Relaxed structures from a DFT study of C on O's site in In2O3 (Ia-3)

They can include metastable forms, forms that only their symmetry keeps from distorting, and reference structures, such as a clean host or a free molecule. Many lattices were held, and may come from another functional. Learned potentials proposed many of the starting structures, and made any amorphous part.

A supercell with the defect (1 C, 32 In and 47 O atoms, charge +2), relaxed in r2SCAN:
80
Lattice="0 10.157 0 0 0 -10.157 -10.157 0 0" pbc="T T T"
In -0.013 0.095 -10.02
In -0.027 4.891 -10.05
In -2.708 7.367 -10.018
In -7.431 7.626 -9.783
O -6.541 1.316 -9.185
O -3.595 3.746 -9.181
O -1.446 8.867 -9.164
O -0.987 1.513 -8.797
O -9.121 3.643 -8.816
O -1.333 6.108 -8.754
O -4.165 6.475 -8.768
O -8.83 9.085 -8.788
O -3.756 0.981 -8.743
O -6.379 4.072 -8.745
O -5.964 8.781 -8.735
In -5.073 2.535 -7.953
In -0.066 7.671 -7.869
In -7.878 5.191 -7.687
In -2.237 0.067 -7.584
In -2.887 5.084 -7.597
In -7.275 10.148 -7.608
In -10.131 2.578 -7.259
In -5.077 7.617 -7.206
O -8.816 0.973 -6.536
O -1.324 4.133 -6.527
O -3.744 9.206 -6.491
O -6.042 1.423 -6.423
O -4.104 3.657 -6.418
O -6.392 6.048 -6.445
O -9.197 6.556 -6.41
O -0.986 8.783 -6.364
O -1.415 1.386 -6.06
O -8.681 3.781 -6.11
O -3.644 6.421 -6.029
O -6.519 8.832 -6.012
In -5.066 0.02 -5.082
In -10.153 0.101 -5.089
In -7.585 2.236 -5.124
In -2.553 2.889 -5.099
In -10.13 5.035 -5.117
In -5.082 5.069 -5.069
In -7.565 7.268 -5.059
In -2.604 7.991 -5.077
O -3.625 1.339 -4.11
O -6.509 3.742 -4.107
O -1.478 6.385 -4.134
O -8.666 8.889 -4.039
O -9.131 1.454 -3.753
O -0.976 3.651 -3.754
O -6.368 0.989 -3.665
O -3.763 4.101 -3.665
O -8.836 6.037 -3.679
O -6.053 6.49 -3.701
O -4.129 8.74 -3.705
O -1.352 9.265 -3.701
In -0.026 7.674 -3.308
In -5.063 2.538 -2.898
In -7.834 0.058 -2.554
In -2.256 5.046 -2.596
In -2.9 0.004 -2.523
In -7.283 5.045 -2.538
In -0.006 2.507 -2.233
In -5.119 7.616 -2.173
O -1.041 6.996 -1.469
O -1.324 0.955 -1.395
O -6.031 3.607 -1.352
O -8.805 4.002 -1.431
O -3.644 6.075 -1.386
O -4.116 1.419 -1.343
O -6.58 9.075 -1.317
O -9.201 7.769 -1.123
O -8.744 1.189 -0.98
O -1.44 3.799 -1.013
O -6.441 6.319 -0.956
O -3.731 8.839 -0.953
C -10.053 6.869 -0.855
In -5.142 0.019 -0.012
In -2.568 2.197 -0.012
In -7.575 2.842 -0.023
In -5.023 5.003 -0.019

A supercell with the defect (1 C, 32 In and 47 O atoms, charge +2), relaxed in HSE06:
80
Lattice="0 10.157 0 0 0 -10.157 -10.157 0 0" pbc="T T T"
In -0.028 4.88 -10.052
In -0.022 0.109 -10.008
In -2.704 7.368 -10.02
In -7.429 7.602 -9.767
O -6.547 1.314 -9.182
O -3.595 3.749 -9.175
O -1.456 8.873 -9.159
O -1 1.516 -8.794
O -9.121 3.64 -8.823
O -1.326 6.113 -8.754
O -4.153 6.477 -8.767
O -8.845 9.088 -8.792
O -3.763 0.99 -8.741
O -6.373 4.063 -8.747
O -5.973 8.781 -8.732
In -5.076 2.536 -7.947
In -0.072 7.679 -7.866
In -7.868 5.201 -7.693
In -2.249 0.07 -7.581
In -2.884 5.086 -7.596
In -7.28 10.148 -7.609
In -10.131 2.581 -7.261
In -5.078 7.617 -7.207
O -8.821 0.981 -6.539
O -1.323 4.129 -6.528
O -3.75 9.203 -6.486
O -6.051 1.422 -6.422
O -4.097 3.659 -6.417
O -6.388 6.054 -6.435
O -9.198 6.567 -6.409
O -0.998 8.792 -6.367
O -1.417 1.387 -6.066
O -8.682 3.785 -6.117
O -3.644 6.423 -6.034
O -6.521 8.833 -6.015
In -5.069 0.021 -5.079
In -10.156 0.106 -5.093
In -7.587 2.243 -5.126
In -2.554 2.885 -5.1
In -10.129 5.038 -5.124
In -5.082 5.069 -5.066
In -7.566 7.269 -5.06
In -2.606 7.992 -5.077
O -3.628 1.338 -4.103
O -6.508 3.743 -4.101
O -1.48 6.386 -4.129
O -8.672 8.89 -4.031
O -9.131 1.458 -3.762
O -0.983 3.652 -3.758
O -6.37 0.997 -3.669
O -3.766 4.092 -3.668
O -8.834 6.04 -3.693
O -6.057 6.491 -3.7
O -4.121 8.742 -3.704
O -1.349 9.264 -3.706
In -0.028 7.671 -3.311
In -5.064 2.535 -2.895
In -7.83 0.062 -2.56
In -2.262 5.038 -2.602
In -2.899 0.004 -2.521
In -7.281 5.047 -2.536
In -0.005 2.506 -2.239
In -5.118 7.619 -2.173
O -1.022 6.995 -1.475
O -1.326 0.964 -1.39
O -8.799 3.989 -1.437
O -3.629 6.074 -1.38
O -4.112 1.414 -1.341
O -6.031 3.607 -1.349
O -6.571 9.086 -1.326
O -9.175 7.714 -1.125
O -8.754 1.181 -0.99
O -1.439 3.799 -1.019
O -6.42 6.323 -0.963
O -3.735 8.836 -0.956
C -10.045 6.842 -0.865
In -5.146 0.017 -0.01
In -2.574 2.2 -0.011
In -7.573 2.841 -0.024
In -5.019 5.004 -0.017

A supercell with the defect (1 C, 32 In and 47 O atoms, charge +2), relaxed in PBEsol:
80
Lattice="0 10.157 0 0 0 -10.157 -10.157 0 0" pbc="T T T"
In -0.014 0.1 -10.026
In -0.061 4.873 -10.016
In -2.714 7.37 -10.014
In -7.345 7.895 -10.009
O -6.533 1.326 -9.185
O -3.621 3.751 -9.174
O -1.438 8.867 -9.162
O -0.976 1.515 -8.801
O -9.102 3.688 -8.763
O -1.357 6.095 -8.751
O -4.173 6.476 -8.769
O -5.929 8.811 -8.751
O -8.794 8.972 -8.838
O -3.735 1 -8.738
O -6.397 4.088 -8.739
In -5.064 2.535 -7.947
In -0.102 7.655 -7.88
In -2.23 0.061 -7.584
In -2.905 5.081 -7.589
In -7.269 10.146 -7.61
In -7.836 4.958 -7.48
In -10.156 2.554 -7.244
In -5.063 7.624 -7.212
O -8.822 0.951 -6.558
O -9.137 6.462 -6.561
O -1.335 4.124 -6.527
O -6.383 6.053 -6.45
O -3.736 9.206 -6.495
O -6.046 1.418 -6.429
O -4.115 3.662 -6.408
O -0.974 8.757 -6.355
O -1.424 1.37 -6.056
O -8.736 3.704 -6.012
O -3.647 6.423 -6.023
O -6.506 8.826 -6.031
In -5.052 0.023 -5.088
In -10.152 0.091 -5.094
In -7.572 2.195 -5.098
In -2.561 2.884 -5.095
In -0.018 5.047 -5.112
In -7.57 7.277 -5.079
In -2.599 7.994 -5.075
In -5.072 5.08 -5.047
O -3.633 1.345 -4.103
O -6.517 3.75 -4.108
O -1.483 6.392 -4.115
O -8.663 8.891 -4.063
O -9.142 1.455 -3.756
O -6.357 0.996 -3.675
O -0.992 3.654 -3.747
O -3.767 4.1 -3.66
O -8.84 6.051 -3.738
O -6.073 6.49 -3.684
O -4.114 8.75 -3.716
O -1.348 9.272 -3.699
In -0.028 7.686 -3.288
In -5.07 2.553 -2.895
In -7.854 0.089 -2.59
In -2.264 5.04 -2.588
In -2.89 0.025 -2.529
In -7.308 5.051 -2.543
In -0.013 2.515 -2.232
In -5.075 7.61 -2.201
O -1.319 0.969 -1.391
O -6.047 3.642 -1.351
O -8.828 4.023 -1.409
O -3.655 6.088 -1.386
O -0.999 6.962 -1.427
O -6.513 9.144 -1.394
O -4.099 1.451 -1.347
O -9.133 7.69 -1.202
O -8.732 1.195 -0.979
O -1.45 3.807 -1.005
O -3.715 8.85 -0.965
O -6.484 6.342 -0.902
C -10.011 6.85 -0.814
In -5.085 0.07 -0.016
In -2.559 2.216 -0.007
In -7.58 2.849 -0.028
In -5.032 5.019 -0.014

A supercell with the defect (1 C, 32 In and 47 O atoms, charge +2), relaxed in RPBE:
80
Lattice="0 10.157 0 0 0 -10.157 -10.157 0 0" pbc="T T T"
In -0.022 4.918 -10.055
In -0.003 0.08 -10.028
In -2.723 7.362 -10.005
In -7.437 7.584 -9.74
O -6.557 1.312 -9.181
O -3.585 3.742 -9.178
O -1.453 8.866 -9.171
O -0.976 1.516 -8.808
O -9.124 3.649 -8.822
O -4.187 6.465 -8.767
O -8.828 9.073 -8.781
O -3.762 0.972 -8.744
O -6.38 4.078 -8.742
O -1.339 6.101 -8.747
O -5.956 8.769 -8.738
In -5.074 2.531 -7.956
In -0.072 7.662 -7.878
In -7.889 5.201 -7.702
In -2.231 0.068 -7.59
In -2.893 5.081 -7.594
In -7.274 10.14 -7.607
In -10.13 2.583 -7.262
In -5.074 7.616 -7.195
O -8.821 0.975 -6.555
O -1.318 4.139 -6.534
O -6.392 6.043 -6.454
O -3.744 9.209 -6.501
O -6.037 1.424 -6.42
O -4.109 3.647 -6.412
O -9.196 6.563 -6.414
O -0.98 8.776 -6.361
O -1.42 1.386 -6.064
O -8.664 3.791 -6.117
O -3.632 6.415 -6.021
O -6.525 8.836 -6.006
In -5.06 0.019 -5.08
In -10.147 0.107 -5.094
In -7.584 2.233 -5.128
In -2.549 2.893 -5.097
In -10.124 5.034 -5.116
In -5.082 5.068 -5.067
In -7.567 7.264 -5.059
In -2.598 7.998 -5.075
O -3.61 1.333 -4.11
O -6.517 3.744 -4.11
O -1.483 6.382 -4.136
O -8.651 8.9 -4.055
O -9.126 1.466 -3.755
O -0.97 3.645 -3.756
O -6.362 0.982 -3.658
O -3.764 4.105 -3.654
O -8.841 6.036 -3.668
O -6.051 6.495 -3.702
O -4.132 8.728 -3.706
O -1.345 9.285 -3.696
In -0.023 7.686 -3.314
In -5.06 2.535 -2.905
In -2.249 5.052 -2.592
In -2.903 0 -2.517
In -7.836 0.051 -2.548
In -7.285 5.043 -2.539
In -0.008 2.507 -2.227
In -5.129 7.619 -2.163
O -1.051 7.042 -1.463
O -1.312 0.942 -1.403
O -6.034 3.591 -1.352
O -8.818 4.021 -1.435
O -3.652 6.076 -1.39
O -4.117 1.428 -1.34
O -6.587 9.065 -1.308
O -9.183 7.792 -1.126
O -8.734 1.194 -0.977
O -1.448 3.808 -1.006
O -6.459 6.306 -0.948
O -3.727 8.843 -0.95
C -10.058 6.906 -0.846
In -5.154 0.021 -0.021
In -2.561 2.191 -0.014
In -7.582 2.846 -0.024
In -5.017 4.987 -0.03
